Relaxed structures: R-3m Bi2Te3(0001) on Pnma MoO3(100)

5 cells of Bi2Te3(0001) on 6 of MoO3(100), with [10-10] along [001]; the film is strained by +2.5% and +0.7% in the plane and −1.9% along its normal. The learned potential PET-MAD placed the film on the substrate, for up to three pairs of terminations. DFT then relaxed up to 6 Å on each side of the interface, with the rest of the substrate held and the rest of the film rigid, and the same atoms of each slab alone.

The strained slab of R-3m Bi2Te3(0001) alone (30 Bi and 45 Te atoms), relaxed in r2SCAN+rVV10:
75
Lattice="0 7.8029 0 -11.0606 -3.9015 0 0 0 43.2" pbc="T T F"
Te -9.802 -2.094 7.579
Te -7.59 1.808 7.579
Te -3.166 1.808 7.578
Te -5.378 5.709 7.579
Te -0.954 5.709 7.579
Bi -7.589 -0.784 9.248
Bi -3.165 -0.784 9.247
Bi -9.801 3.117 9.248
Bi -5.377 3.117 9.248
Bi -0.952 3.117 9.248
Te -9.803 0.535 11.261
Te -5.379 0.535 11.261
Te -0.955 0.535 11.261
Te -7.591 4.436 11.261
Te -3.167 4.436 11.261
Bi -9.804 -2.047 13.275
Bi -7.592 1.854 13.275
Bi -3.168 1.854 13.275
Bi -5.38 5.756 13.275
Bi -0.956 5.756 13.275
Te -7.592 -0.736 14.957
Te -3.167 -0.736 14.957
Te -9.804 3.166 14.957
Te -5.38 3.166 14.957
Te -0.955 3.166 14.957
Te -9.804 0.524 17.913
Te -5.38 0.524 17.913
Te -0.955 0.524 17.913
Te -7.592 4.426 17.913
Te -3.168 4.426 17.913
Bi -9.804 -2.065 19.595
Bi -7.592 1.836 19.595
Bi -3.168 1.836 19.595
Bi -5.38 5.738 19.595
Bi -0.956 5.738 19.595
Te -7.592 -0.756 21.596
Te -3.167 -0.756 21.596
Te -9.804 3.145 21.596
Te -5.38 3.145 21.596
Te -0.955 3.145 21.596
Bi -9.804 0.554 23.598
Bi -5.38 0.554 23.598
Bi -0.956 0.554 23.598
Bi -7.592 4.455 23.598
Bi -3.168 4.455 23.598
Te -9.804 -2.036 25.279
Te -7.592 1.865 25.279
Te -3.167 1.865 25.279
Te -5.38 5.767 25.279
Te -0.955 5.767 25.279
Te -7.592 -0.776 28.235
Te -3.168 -0.776 28.235
Te -9.804 3.125 28.235
Te -5.38 3.125 28.235
Te -0.955 3.125 28.235
Bi -9.804 0.536 29.918
Bi -5.38 0.536 29.918
Bi -0.956 0.536 29.918
Bi -7.592 4.437 29.918
Bi -3.168 4.437 29.918
Te -9.8 -2.047 31.921
Te -7.588 1.855 31.921
Te -3.164 1.855 31.921
Te -5.376 5.756 31.921
Te -0.952 5.756 31.921
Bi -7.585 -0.727 33.957
Bi -3.161 -0.727 33.957
Bi -9.797 3.174 33.957
Bi -5.373 3.174 33.957
Bi -0.948 3.174 33.957
Te -9.797 0.589 35.627
Te -5.373 0.589 35.627
Te -0.948 0.589 35.627
Te -7.585 4.49 35.627
Te -3.161 4.49 35.627
